Relaxed structures from a DFT study of the CsCl-type NiAl(110) / 6.9 C atoms per nm² / CsCl-type NiAl(110) junction

They can include metastable forms and reference structures, such as a clean host or a free molecule. Learned potentials proposed many of the starting structures, and made any amorphous part.

The stack (53 Al, 4 C and 53 Ni atoms), relaxed in r2SCAN under constraints:
110
Lattice="7.0148 0 0 2.3382 8.267 0 0 0 34" pbc="T T F"
Ni 3.507 0 6.5
Al 5.846 0.827 6.5
Ni 1.169 1.653 6.5
Al 3.507 2.48 6.5
Ni 5.846 3.307 6.5
Al 1.169 4.133 6.5
Ni 3.507 4.96 6.5
Al 5.846 5.787 6.5
Ni 8.184 6.614 6.5
Al 3.507 7.44 6.5
Ni 0 0 8.525
Al 2.338 0.827 8.525
Ni 4.676 1.653 8.525
Al 7.015 2.48 8.525
Ni 2.338 3.307 8.525
Al 4.676 4.133 8.525
Ni 7.015 4.96 8.525
Al 2.338 5.787 8.525
Ni 4.676 6.614 8.525
Al 7.015 7.44 8.525
Ni 3.509 0.001 10.524
Al 5.845 0.822 10.549
Ni 1.17 1.651 10.536
Al 3.505 2.476 10.547
Ni 5.843 3.309 10.529
Al 8.179 4.135 10.549
Ni 3.503 4.952 10.539
Ni 8.181 6.61 10.533
Al 5.845 5.788 10.556
Al 3.51 7.435 10.554
Al 6.999 2.483 12.545
Ni 7.006 0.002 12.588
Al 2.323 0.807 12.557
Ni 4.668 1.651 12.573
Ni 2.329 3.31 12.572
Al 4.693 4.12 12.563
Ni 7.021 4.964 12.594
Al 2.359 5.792 12.56
Ni 4.684 6.58 12.604
Al 7.004 7.439 12.567
Al 3.453 2.447 14.524
Ni 3.479 0.017 14.611
Al 5.801 0.78 14.591
Ni 1.082 1.683 14.636
Al 1.213 4.203 14.57
Al 5.888 5.802 14.649
Ni 8.211 6.602 14.58
Al 3.506 7.446 14.581
Ni 5.898 3.259 14.717
Ni 3.58 4.93 14.687
C 7.415 2.918 15.934
C 4.412 3.699 15.923
Al 2.281 0.865 16.603
Ni 4.553 1.744 16.603
Al 2.356 5.848 16.603
Ni 4.663 6.737 16.603
Al 7.022 7.429 16.603
Ni 9.345 8.248 16.603
C 7.415 2.916 17.272
C 4.412 3.699 17.284
Ni 5.898 3.257 18.489
Ni 3.579 4.929 18.521
Ni 3.479 0.015 18.596
Al 5.801 0.778 18.616
Ni 1.082 1.681 18.57
Al 1.214 4.201 18.637
Al 5.888 5.799 18.557
Ni 8.211 6.6 18.627
Al 3.506 7.444 18.626
Al 3.453 2.445 18.683
Al 2.324 0.804 20.649
Ni 4.668 1.647 20.634
Ni 2.33 3.307 20.635
Al 4.694 4.117 20.644
Ni 7.021 4.961 20.613
Al 2.36 5.789 20.647
Ni 4.684 6.576 20.603
Al 7.005 7.436 20.639
Ni 9.344 8.266 20.619
Al 7 2.48 20.662
Al 5.845 0.817 22.658
Ni 1.171 1.646 22.671
Al 3.506 2.471 22.659
Ni 5.844 3.304 22.678
Al 8.18 4.13 22.658
Ni 3.504 4.947 22.668
Al 5.846 5.783 22.651
Ni 8.181 6.605 22.674
Al 3.51 7.43 22.652
Ni 5.848 8.263 22.682
Al 2.339 0.821 24.682
Ni 4.677 1.647 24.682
Al 7.016 2.474 24.682
Ni 2.339 3.301 24.682
Al 4.677 4.127 24.682
Ni 7.016 4.954 24.682
Al 2.339 5.781 24.682
Ni 4.677 6.607 24.682
Al 7.016 7.434 24.682
Ni 2.339 8.261 24.682
Al 5.846 0.821 26.707
Ni 1.17 1.647 26.707
Al 3.508 2.474 26.707
Ni 5.846 3.301 26.707
Al 1.17 4.127 26.707
Ni 3.508 4.954 26.707
Al 5.846 5.781 26.707
Ni 8.185 6.607 26.707
Al 3.508 7.434 26.707
Ni 5.846 8.261 26.707

The stack (53 Al, 4 C and 53 Ni atoms), relaxed in r2SCAN under constraints:
110
Lattice="7.0148 0 0 2.3382 8.267 0 0 0 34" pbc="T T F"
Ni 3.507 0 6.5
Al 5.846 0.827 6.5
Ni 1.169 1.653 6.5
Al 3.507 2.48 6.5
Ni 5.846 3.307 6.5
Al 1.169 4.133 6.5
Ni 3.507 4.96 6.5
Al 5.846 5.787 6.5
Ni 8.184 6.614 6.5
Al 3.507 7.44 6.5
Ni 0 0 8.525
Al 2.338 0.827 8.525
Ni 4.676 1.653 8.525
Al 7.015 2.48 8.525
Ni 2.338 3.307 8.525
Al 4.676 4.133 8.525
Ni 7.015 4.96 8.525
Al 2.338 5.787 8.525
Ni 4.676 6.614 8.525
Al 7.015 7.44 8.525
Ni 3.506 0.01 10.522
Al 5.851 0.827 10.543
Ni 1.177 1.641 10.527
Ni 5.837 3.315 10.529
Ni 3.505 4.949 10.54
Ni 8.184 6.609 10.535
Al 3.505 2.483 10.559
Al 8.183 4.135 10.555
Al 5.842 5.789 10.554
Al 3.511 7.435 10.557
Al 7.03 2.5 12.512
Al 6.994 7.463 12.538
Al 2.363 0.816 12.58
Ni 4.711 1.676 12.574
Ni 2.336 3.307 12.606
Al 4.676 4.138 12.595
Ni 7.012 4.996 12.603
Al 2.352 5.79 12.559
Ni 4.688 6.607 12.597
Ni 9.35 8.265 12.59
Al 5.883 0.844 14.555
Ni 1.155 1.686 14.579
Al 3.529 2.467 14.584
Ni 5.916 3.235 14.645
Al 8.174 4.205 14.586
Ni 8.134 6.648 14.572
Al 3.492 7.446 14.592
Ni 3.461 4.97 14.652
Al 5.82 5.727 14.662
Ni 5.859 8.16 14.724
C 7.289 2.747 15.93
C 7.375 7.789 15.931
Al 2.11 0.741 16.611
Ni 4.482 1.439 16.612
Ni 2.252 3.267 16.612
Al 4.664 4.035 16.611
Al 2.199 5.845 16.612
Ni 4.495 6.538 16.611
C 7.292 2.749 17.293
C 7.376 7.789 17.293
Ni 5.86 8.16 18.499
Ni 1.158 1.685 18.645
Al 3.531 2.467 18.639
Ni 5.917 3.235 18.578
Al 8.176 4.204 18.638
Ni 3.463 4.969 18.571
Al 5.823 5.727 18.56
Al 3.494 7.446 18.631
Al 5.885 0.843 18.667
Ni 8.136 6.648 18.651
Al 2.367 0.816 20.643
Ni 4.714 1.675 20.649
Ni 2.339 3.307 20.616
Al 4.68 4.138 20.628
Ni 7.014 4.996 20.62
Ni 4.692 6.606 20.625
Ni 2.339 8.265 20.633
Al 7.034 2.499 20.711
Al 2.355 5.79 20.664
Al 6.997 7.463 20.685
Ni 3.51 0.009 22.7
Al 5.855 0.825 22.679
Ni 1.181 1.64 22.696
Al 3.51 2.482 22.664
Ni 5.841 3.314 22.693
Al 1.173 4.134 22.668
Ni 3.51 4.948 22.683
Al 5.847 5.788 22.669
Ni 8.188 6.607 22.687
Al 3.515 7.433 22.665
Al 2.344 0.825 24.698
Ni 4.682 1.652 24.698
Al 7.02 2.479 24.698
Ni 2.344 3.305 24.698
Al 4.682 4.132 24.698
Ni 7.02 4.959 24.698
Al 2.344 5.785 24.698
Ni 4.682 6.612 24.698
Al 7.02 7.439 24.698
Ni 2.344 8.266 24.698
Al 5.851 0.825 26.723
Ni 1.175 1.652 26.723
Al 3.513 2.479 26.723
Ni 5.851 3.305 26.723
Al 1.175 4.132 26.723
Ni 3.513 4.959 26.723
Al 5.851 5.785 26.723
Ni 8.19 6.612 26.723
Al 3.513 7.439 26.723
Ni 5.851 8.266 26.723

The stack (49 Al, 4 C and 49 Ni atoms), relaxed in r2SCAN under constraints:
102
Lattice="7.0148 0 0 2.3382 8.267 0 0 0 34" pbc="T T F"
Ni 3.507 0 6.5
Al 5.846 0.827 6.5
Ni 1.169 1.653 6.5
Al 3.507 2.48 6.5
Ni 5.846 3.307 6.5
Al 1.169 4.133 6.5
Ni 3.507 4.96 6.5
Al 5.846 5.787 6.5
Ni 8.184 6.614 6.5
Al 3.507 7.44 6.5
Ni 0 0 8.525
Al 2.338 0.827 8.525
Ni 4.676 1.653 8.525
Al 7.015 2.48 8.525
Ni 2.338 3.307 8.525
Al 4.676 4.133 8.525
Ni 7.015 4.96 8.525
Al 2.338 5.787 8.525
Ni 4.676 6.614 8.525
Al 7.015 7.44 8.525
Al 5.854 0.806 10.52
Al 3.484 2.468 10.516
Ni 5.84 3.283 10.524
Ni 3.492 4.958 10.532
Al 5.845 5.773 10.525
Ni 8.169 6.596 10.539
Ni 1.162 1.647 10.568
Al 8.164 4.132 10.577
Al 3.49 7.431 10.565
Ni 5.831 8.255 10.596
Ni 4.721 1.69 12.46
Al 4.639 4.071 12.494
Al 2.321 0.786 12.599
Al 7.016 2.498 12.577
Ni 2.357 3.265 12.575
Al 2.314 5.764 12.561
Ni 4.693 6.516 12.577
Al 7.02 7.473 12.581
Ni 9.294 8.261 12.599
Ni 6.941 5.068 12.726
C 5.525 5.443 13.97
Al 5.815 0.836 14.613
Al 3.51 2.471 14.601
Ni 5.865 3.44 14.613
Al 1.227 4.146 14.631
Ni 3.576 4.957 14.633
Ni 8.289 6.589 14.604
Al 3.457 7.417 14.638
C 2.64 0.439 14.658
Ni 1.118 1.74 14.663
C 3.886 0.448 15.285
C 5.485 5.412 15.347
Ni 6.873 4.932 16.596
Al 6.936 7.346 16.645
Ni 4.562 1.597 16.743
Al 6.914 2.402 16.695
Ni 2.234 3.217 16.693
Al 2.215 5.695 16.702
Ni 9.262 8.157 16.692
Al 2.202 0.718 16.751
Al 4.542 3.981 16.77
Ni 4.546 6.394 16.752
Al 5.728 0.694 18.729
Ni 1.038 1.536 18.725
Ni 5.719 3.154 18.732
Al 8.045 4.022 18.709
Ni 3.368 4.843 18.736
Ni 8.034 6.5 18.718
Al 3.371 7.314 18.741
Ni 5.724 8.114 18.709
Al 3.367 2.355 18.753
Al 5.72 5.645 18.768
Ni 2.202 3.187 20.75
Al 2.205 0.696 20.751
Ni 4.545 1.514 20.764
Al 6.883 2.347 20.76
Al 4.539 3.997 20.761
Ni 6.88 4.818 20.762
Al 2.194 5.658 20.755
Ni 4.533 6.482 20.773
Al 6.876 7.305 20.757
Ni 9.218 8.138 20.771
Al 5.702 0.687 22.78
Ni 1.026 1.514 22.78
Al 3.364 2.34 22.78
Ni 5.702 3.167 22.78
Al 8.041 3.994 22.78
Ni 3.364 4.821 22.78
Al 5.702 5.647 22.78
Ni 8.041 6.474 22.78
Al 3.364 7.301 22.78
Ni 5.702 8.127 22.78
Al 2.195 0.687 24.805
Ni 4.533 1.514 24.805
Al 6.871 2.34 24.805
Ni 2.195 3.167 24.805
Al 4.533 3.994 24.805
Ni 6.871 4.821 24.805
Al 2.195 5.647 24.805
Ni 4.533 6.474 24.805
Al 6.871 7.301 24.805
Ni 9.21 8.127 24.805

The stack (53 Al, 4 C and 53 Ni atoms), relaxed in r2SCAN under constraints:
110
Lattice="7.0148 0 0 2.3382 8.267 0 0 0 34" pbc="T T F"
Ni 3.507 0 6.5
Al 5.846 0.827 6.5
Ni 1.169 1.653 6.5
Al 3.507 2.48 6.5
Ni 5.846 3.307 6.5
Al 1.169 4.133 6.5
Ni 3.507 4.96 6.5
Al 5.846 5.787 6.5
Ni 8.184 6.614 6.5
Al 3.507 7.44 6.5
Ni 0 0 8.525
Al 2.338 0.827 8.525
Ni 4.676 1.653 8.525
Al 7.015 2.48 8.525
Ni 2.338 3.307 8.525
Al 4.676 4.133 8.525
Ni 7.015 4.96 8.525
Al 2.338 5.787 8.525
Ni 4.676 6.614 8.525
Al 7.015 7.44 8.525
Ni 3.5 0.005 10.533
Ni 1.163 1.641 10.545
Ni 5.854 3.31 10.538
Al 1.175 4.122 10.549
Ni 3.505 4.965 10.52
Al 5.847 5.789 10.537
Ni 8.186 6.605 10.531
Al 5.847 0.827 10.555
Al 3.503 2.48 10.551
Al 3.501 7.442 10.552
Al 4.652 4.145 12.539
Al 7.019 7.462 12.533
Al 2.335 0.82 12.588
Ni 4.675 1.678 12.582
Al 7.009 2.475 12.58
Ni 2.326 3.28 12.597
Ni 7.028 4.965 12.555
Al 2.361 5.766 12.565
Ni 4.685 6.617 12.552
Ni 2.338 8.252 12.611
Al 5.907 5.816 14.505
Ni 8.187 6.622 14.536
Al 5.847 0.824 14.611
Al 3.48 2.43 14.607
Ni 5.724 3.332 14.559
Al 8.153 4.154 14.59
Al 3.491 7.422 14.603
Ni 5.868 8.22 14.617
Ni 1.122 1.691 14.667
Ni 3.513 4.912 14.714
C 5.069 4.549 15.882
C 0.647 2.015 16.494
Al 2.345 0.669 16.596
Ni 4.674 1.574 16.614
Ni 2.153 3.18 16.6
Al 2.153 5.744 16.595
Ni 4.653 6.456 16.588
Al 7.064 7.37 16.603
C 6.477 1.923 17.153
C 5.047 4.519 17.232
Ni 3.512 4.814 18.418
Ni 1.032 1.584 18.521
Ni 5.736 3.223 18.465
Al 3.393 2.357 18.622
Al 8.145 4.093 18.601
Al 3.446 7.327 18.598
Ni 5.782 8.137 18.602
Al 5.746 0.68 18.663
Al 5.868 5.729 18.673
Ni 8.14 6.535 18.668
Al 2.257 0.737 20.611
Ni 4.596 1.579 20.622
Al 6.936 2.389 20.624
Ni 2.256 3.202 20.633
Al 4.611 4.045 20.616
Ni 6.988 4.869 20.618
Al 2.322 5.674 20.625
Ni 4.638 6.525 20.634
Ni 9.294 8.154 20.602
Al 6.954 7.358 20.678
Al 5.786 0.737 22.645
Al 3.443 2.39 22.648
Al 3.449 7.347 22.645
Ni 1.101 1.55 22.656
Ni 5.786 3.22 22.652
Al 8.126 4.037 22.652
Ni 3.455 4.869 22.66
Al 5.793 5.692 22.651
Ni 8.137 6.518 22.664
Ni 5.78 8.18 22.668
Al 2.279 0.734 24.67
Ni 4.617 1.561 24.67
Al 6.956 2.387 24.67
Ni 2.279 3.214 24.67
Al 4.617 4.041 24.67
Ni 6.956 4.867 24.67
Al 2.279 5.694 24.67
Ni 4.617 6.521 24.67
Al 6.956 7.347 24.67
Ni 9.294 8.174 24.67
Al 5.787 0.734 26.695
Ni 1.11 1.561 26.695
Al 3.448 2.387 26.695
Ni 5.787 3.214 26.695
Al 8.125 4.041 26.695
Ni 3.448 4.867 26.695
Al 5.787 5.694 26.695
Ni 8.125 6.521 26.695
Al 3.448 7.347 26.695
Ni 5.787 8.174 26.695

The stack (54 Al, 4 C and 54 Ni atoms), relaxed in r2SCAN under constraints:
112
Lattice="7.0148 0 0 2.3382 8.267 0 0 0 34" pbc="T T F"
Ni 3.507 0 6.5
Al 5.846 0.827 6.5
Ni 1.169 1.653 6.5
Al 3.507 2.48 6.5
Ni 5.846 3.307 6.5
Al 1.169 4.133 6.5
Ni 3.507 4.96 6.5
Al 5.846 5.787 6.5
Ni 8.184 6.614 6.5
Al 3.507 7.44 6.5
Ni 0 0 8.525
Al 2.338 0.827 8.525
Ni 4.676 1.653 8.525
Al 7.015 2.48 8.525
Ni 2.338 3.307 8.525
Al 4.676 4.133 8.525
Ni 7.015 4.96 8.525
Al 2.338 5.787 8.525
Ni 4.676 6.614 8.525
Al 7.015 7.44 8.525
Ni 3.517 0.013 10.547
Al 5.855 0.824 10.547
Al 3.506 2.484 10.542
Ni 5.854 3.306 10.539
Al 1.174 4.127 10.543
Ni 3.505 4.972 10.526
Al 5.848 5.796 10.539
Ni 8.188 6.607 10.531
Al 3.516 7.441 10.545
Ni 1.172 1.643 10.563
Al 4.665 4.156 12.532
Ni 7.014 4.955 12.539
Al 2.338 0.819 12.596
Ni 4.69 1.68 12.551
Al 7.039 2.466 12.596
Ni 2.339 3.311 12.573
Al 2.353 5.785 12.577
Ni 4.689 6.626 12.578
Al 7.037 7.448 12.558
Ni 2.365 8.246 12.57
Al 5.857 0.819 14.544
Al 3.475 2.376 14.514
Ni 5.787 3.345 14.547
Al 5.921 5.827 14.542
Al 8.151 4.173 14.57
Ni 8.263 6.67 14.592
Al 3.552 7.457 14.629
Ni 5.895 8.226 14.648
Ni 3.502 4.961 14.67
Ni 1.147 1.696 14.813
C 4.419 3.546 15.937
Ni 7.028 0.116 16.663
Al 2.509 0.687 16.707
Ni 4.831 1.738 16.665
C 0.857 2.043 16.706
Ni 2.374 3.267 16.717
Al 6.396 4.238 16.694
C 3.964 4.647 16.658
Al 2.203 5.838 16.679
Ni 4.761 6.414 16.709
Al 7.051 7.376 16.693
C 6.673 2.094 17.425
Ni 3.63 4.886 18.56
Ni 1.265 1.649 18.706
Al 5.875 0.766 18.846
Al 3.606 2.428 18.829
Ni 6.016 3.256 18.841
Al 1.283 4.194 18.818
Al 5.97 5.778 18.836
Ni 8.295 6.664 18.777
Al 3.599 7.399 18.766
Ni 5.916 8.217 18.755
Al 2.438 0.818 20.796
Ni 4.798 1.661 20.823
Ni 2.437 3.302 20.815
Al 4.765 4.139 20.785
Ni 7.127 4.938 20.826
Al 2.463 5.771 20.78
Ni 4.785 6.618 20.821
Al 7.112 7.425 20.829
Ni 2.443 8.231 20.8
Al 7.145 2.448 20.851
Ni 3.624 0 22.842
Al 5.961 0.811 22.838
Al 3.616 2.474 22.832
Ni 5.952 3.301 22.84
Al 1.284 4.117 22.84
Ni 3.62 4.954 22.825
Al 5.955 5.778 22.837
Ni 8.297 6.594 22.835
Al 3.619 7.427 22.833
Ni 1.284 1.624 22.851
Al 2.454 0.814 24.854
Ni 4.792 1.641 24.854
Al 7.13 2.468 24.854
Ni 2.454 3.294 24.854
Al 4.792 4.121 24.854
Ni 7.13 4.948 24.854
Al 2.454 5.774 24.854
Ni 4.792 6.601 24.854
Al 7.13 7.428 24.854
Ni 2.454 8.254 24.854
Al 5.961 0.814 26.879
Ni 1.285 1.641 26.879
Al 3.623 2.468 26.879
Ni 5.961 3.294 26.879
Al 1.285 4.121 26.879
Ni 3.623 4.948 26.879
Al 5.961 5.774 26.879
Ni 8.3 6.601 26.879
Al 3.623 7.428 26.879
Ni 5.961 8.254 26.879

One of the parted halves (29 Al, 4 C and 29 Ni atoms), relaxed in r2SCAN with the first 20 atoms held:
62
Lattice="7.0148 0 0 2.3382 8.267 0 0 0 34" pbc="T T F"
Al 5.893 0.713 22.754
Ni 1.216 1.54 22.754
Al 3.555 2.367 22.754
Ni 5.893 3.193 22.754
Al 1.216 4.02 22.754
Ni 3.555 4.847 22.754
Al 5.893 5.673 22.754
Ni 8.231 6.5 22.754
Al 3.555 7.327 22.754
Ni 5.893 8.154 22.754
Al 2.385 0.713 24.779
Ni 4.724 1.54 24.779
Al 7.062 2.367 24.779
Ni 2.385 3.193 24.779
Al 4.724 4.02 24.779
Ni 7.062 4.847 24.779
Al 2.385 5.673 24.779
Ni 4.724 6.5 24.779
Al 7.062 7.327 24.779
Ni 2.385 8.154 24.779
C 5.455 2.377 13.691
C 6.765 2.522 13.896
Al 1.222 3.97 14.533
Ni 5.702 4.164 14.457
Al 3.516 7.425 14.55
Al 3.636 2.434 14.585
Al 5.906 0.65 14.73
Ni 1.243 1.57 14.723
C 5.054 6.027 14.651
Ni 3.41 4.991 14.777
Ni 8.211 6.442 14.815
C 6.375 6.072 14.93
Al 2.42 0.71 16.604
Ni 2.361 3.195 16.636
Ni 7.027 4.871 16.621
Al 7.053 2.389 16.695
Al 4.692 3.96 16.684
Ni 4.755 6.475 16.702
Al 7.068 7.361 16.695
Ni 2.398 8.195 16.718
Ni 4.712 1.489 16.791
Al 2.377 5.696 16.762
Al 5.908 0.711 18.749
Ni 1.225 1.531 18.7
Al 3.528 2.366 18.718
Ni 5.883 3.187 18.689
Al 1.205 4.02 18.69
Ni 3.556 4.826 18.7
Al 5.895 5.661 18.713
Ni 8.223 6.511 18.718
Al 3.561 7.32 18.707
Ni 5.885 8.148 18.675
Al 2.385 0.713 20.73
Ni 4.721 1.541 20.746
Al 7.063 2.367 20.727
Ni 2.384 3.193 20.737
Al 4.726 4.023 20.733
Ni 7.065 4.842 20.731
Al 2.39 5.669 20.729
Ni 4.731 6.515 20.732
Al 7.055 7.326 20.736
Ni 2.384 8.146 20.757

One of the parted halves (24 Al, 3 C and 24 Ni atoms), relaxed in r2SCAN with the first 20 atoms held:
51
Lattice="7.0148 0 0 2.3382 8.267 0 0 0 34" pbc="T T F"
Ni 3.507 0 6.5
Al 5.846 0.827 6.5
Ni 1.169 1.653 6.5
Al 3.507 2.48 6.5
Ni 5.846 3.307 6.5
Al 1.169 4.133 6.5
Ni 3.507 4.96 6.5
Al 5.846 5.787 6.5
Ni 8.184 6.614 6.5
Al 3.507 7.44 6.5
Ni 0 0 8.525
Al 2.338 0.827 8.525
Ni 4.676 1.653 8.525
Al 7.015 2.48 8.525
Ni 2.338 3.307 8.525
Al 4.676 4.133 8.525
Ni 7.015 4.96 8.525
Al 2.338 5.787 8.525
Ni 4.676 6.614 8.525
Al 7.015 7.44 8.525
Al 5.847 0.817 10.533
Ni 1.178 1.639 10.543
Al 3.503 2.468 10.529
Ni 5.837 3.295 10.498
Al 8.179 4.138 10.527
Ni 3.507 4.959 10.523
Al 5.84 5.79 10.559
Ni 8.164 6.627 10.562
Al 3.512 7.438 10.565
Ni 5.85 8.246 10.634
Ni 4.684 1.648 12.525
Al 6.997 2.517 12.5
Ni 2.35 3.316 12.517
Al 4.698 4.129 12.513
Ni 7.027 4.96 12.523
Al 2.341 5.786 12.513
Ni 7.002 0.041 12.572
Al 2.352 0.845 12.623
Ni 4.695 6.599 12.611
Al 7.024 7.435 12.703
Ni 1.062 1.769 14.435
Ni 5.824 3.292 14.434
Ni 3.594 5.009 14.429
Ni 8.41 6.517 14.532
Al 3.452 2.554 14.585
Al 1.187 4.144 14.613
Al 5.802 0.933 14.727
Al 3.461 7.667 14.668
C 4.866 6.299 14.83
C 5.968 6.94 15.151
C 7.056 7.654 15.218

One of the parted halves (25 Al, 1 C and 25 Ni atoms), relaxed in r2SCAN with the first 20 atoms held:
51
Lattice="7.0148 0 0 2.3382 8.267 0 0 0 34" pbc="T T F"
Al 5.893 0.713 22.754
Ni 1.216 1.54 22.754
Al 3.555 2.367 22.754
Ni 5.893 3.193 22.754
Al 1.216 4.02 22.754
Ni 3.555 4.847 22.754
Al 5.893 5.673 22.754
Ni 8.231 6.5 22.754
Al 3.555 7.327 22.754
Ni 5.893 8.154 22.754
Al 2.385 0.713 24.779
Ni 4.724 1.54 24.779
Al 7.062 2.367 24.779
Ni 2.385 3.193 24.779
Al 4.724 4.02 24.779
Ni 7.062 4.847 24.779
Al 2.385 5.673 24.779
Ni 4.724 6.5 24.779
Al 7.062 7.327 24.779
Ni 2.385 8.154 24.779
C 5.892 0.712 16.246
Al 2.384 0.712 16.617
Al 7.049 2.378 16.584
Al 4.7 4.107 16.602
Al 2.407 5.583 16.602
Al 7.073 7.313 16.584
Ni 4.497 1.742 16.683
Ni 2.61 7.949 16.683
Ni 2.344 3.176 16.802
Ni 7.061 4.845 16.802
Ni 4.763 6.514 16.802
Al 5.892 0.712 18.612
Ni 1.201 1.525 18.719
Ni 5.882 3.192 18.701
Al 1.202 4.015 18.736
Al 5.905 5.676 18.736
Ni 8.24 6.499 18.702
Ni 5.907 8.166 18.719
Al 3.52 2.386 18.751
Ni 3.554 4.846 18.751
Al 3.588 7.305 18.752
Al 2.385 0.713 20.735
Ni 4.734 1.527 20.704
Al 7.058 2.366 20.722
Al 4.729 4.009 20.741
Al 2.379 5.683 20.741
Al 7.065 7.327 20.722
Ni 2.374 8.165 20.704
Ni 2.381 3.211 20.761
Ni 7.061 4.846 20.765
Ni 4.727 6.481 20.761

One of the parted halves (24 Al, 4 C and 24 Ni atoms), relaxed in r2SCAN with the first 20 atoms held:
52
Lattice="7.0148 0 0 2.3382 8.267 0 0 0 34" pbc="T T F"
Ni 3.507 0 6.5
Al 5.846 0.827 6.5
Ni 1.169 1.653 6.5
Al 3.507 2.48 6.5
Ni 5.846 3.307 6.5
Al 1.169 4.133 6.5
Ni 3.507 4.96 6.5
Al 5.846 5.787 6.5
Ni 8.184 6.614 6.5
Al 3.507 7.44 6.5
Ni 0 0 8.525
Al 2.338 0.827 8.525
Ni 4.676 1.653 8.525
Al 7.015 2.48 8.525
Ni 2.338 3.307 8.525
Al 4.676 4.133 8.525
Ni 7.015 4.96 8.525
Al 2.338 5.787 8.525
Ni 4.676 6.614 8.525
Al 7.015 7.44 8.525
Al 5.859 0.816 10.533
Ni 1.174 1.628 10.534
Al 3.492 2.454 10.527
Ni 5.818 3.292 10.52
Al 8.148 4.146 10.549
Ni 3.468 4.954 10.52
Al 5.847 5.776 10.547
Ni 8.193 6.612 10.55
Al 3.524 7.427 10.582
Ni 5.856 8.242 10.586
Al 7.016 2.512 12.5
Ni 2.293 3.305 12.495
Al 4.583 4.093 12.47
Ni 0.032 0.042 12.592
Al 2.395 0.84 12.612
Ni 4.724 1.662 12.553
Al 2.324 5.797 12.575
Ni 4.794 6.606 12.635
Al 7.103 7.495 12.596
Ni 6.934 5.017 12.715
C 5.395 5.213 14.012
Ni 1.139 1.775 14.431
Ni 5.874 3.382 14.421
Ni 3.521 5.061 14.539
Al 3.469 2.515 14.554
Ni 8.338 6.629 14.582
Al 1.237 4.161 14.682
Al 3.543 7.613 14.663
Al 5.931 1.002 14.759
C 5.217 6.379 14.795
C 6.321 7.019 15.358
C 7.17 7.918 15.619

One of the parted halves (25 Al and 25 Ni atoms), relaxed in r2SCAN with the first 20 atoms held:
50
Lattice="7.0148 0 0 2.3382 8.267 0 0 0 34" pbc="T T F"
Al 5.893 0.713 22.754
Ni 1.216 1.54 22.754
Al 3.555 2.367 22.754
Ni 5.893 3.193 22.754
Al 1.216 4.02 22.754
Ni 3.555 4.847 22.754
Al 5.893 5.673 22.754
Ni 8.231 6.5 22.754
Al 3.555 7.327 22.754
Ni 5.893 8.154 22.754
Al 2.385 0.713 24.779
Ni 4.724 1.54 24.779
Al 7.062 2.367 24.779
Ni 2.385 3.193 24.779
Al 4.724 4.02 24.779
Ni 7.062 4.847 24.779
Al 2.385 5.673 24.779
Ni 4.724 6.5 24.779
Al 7.062 7.327 24.779
Ni 2.385 8.154 24.779
Al 2.385 0.711 16.62
Al 7.062 2.365 16.621
Al 4.724 4.018 16.622
Al 2.386 5.671 16.619
Al 7.061 7.325 16.619
Ni 4.723 1.537 16.791
Ni 2.386 3.191 16.791
Ni 7.063 4.845 16.791
Ni 4.723 6.498 16.792
Ni 2.384 8.152 16.791
Al 5.893 0.711 18.705
Ni 1.217 1.539 18.736
Al 3.555 2.365 18.704
Ni 5.894 3.191 18.737
Al 1.216 4.019 18.705
Ni 3.554 4.844 18.737
Al 5.892 5.672 18.705
Ni 8.231 6.498 18.735
Al 3.554 7.325 18.705
Ni 5.892 8.152 18.736
Al 2.385 0.712 20.739
Ni 4.723 1.539 20.729
Al 7.062 2.365 20.74
Ni 2.384 3.193 20.73
Al 4.723 4.019 20.74
Ni 7.061 4.845 20.73
Al 2.385 5.673 20.739
Ni 4.725 6.5 20.73
Al 7.062 7.326 20.739
Ni 2.386 8.151 20.73

One of the parted halves (24 Al, 2 C and 24 Ni atoms), relaxed in r2SCAN with the first 20 atoms held:
50
Lattice="7.0148 0 0 2.3382 8.267 0 0 0 34" pbc="T T F"
Ni 3.507 0 6.5
Al 5.846 0.827 6.5
Ni 1.169 1.653 6.5
Al 3.507 2.48 6.5
Ni 5.846 3.307 6.5
Al 1.169 4.133 6.5
Ni 3.507 4.96 6.5
Al 5.846 5.787 6.5
Ni 8.184 6.614 6.5
Al 3.507 7.44 6.5
Ni 0 0 8.525
Al 2.338 0.827 8.525
Ni 4.676 1.653 8.525
Al 7.015 2.48 8.525
Ni 2.338 3.307 8.525
Al 4.676 4.133 8.525
Ni 7.015 4.96 8.525
Al 2.338 5.787 8.525
Ni 4.676 6.614 8.525
Al 7.015 7.44 8.525
Al 5.851 0.83 10.538
Ni 1.183 1.637 10.537
Al 3.499 2.459 10.524
Ni 5.851 3.31 10.526
Al 8.169 4.141 10.549
Ni 3.496 4.95 10.524
Al 5.838 5.796 10.534
Ni 8.166 6.636 10.558
Al 3.519 7.433 10.558
Ni 5.846 8.255 10.6
Ni 4.689 1.688 12.542
Al 7.032 2.482 12.538
Ni 2.344 3.294 12.522
Al 4.646 4.093 12.488
Al 2.344 5.774 12.524
Ni 2.341 8.255 12.54
Al 2.366 0.802 12.649
Ni 6.964 5.007 12.567
Ni 4.715 6.569 12.64
Al 7.016 7.505 12.657
C 5.44 5.406 14.173
Ni 1.157 1.726 14.469
Ni 5.868 3.39 14.48
Ni 3.605 5.075 14.458
Ni 8.269 6.559 14.459
Al 5.896 0.868 14.597
Al 3.503 2.484 14.603
C 6.717 5.401 14.611
Al 3.47 7.552 14.637
Al 1.309 4.109 14.709
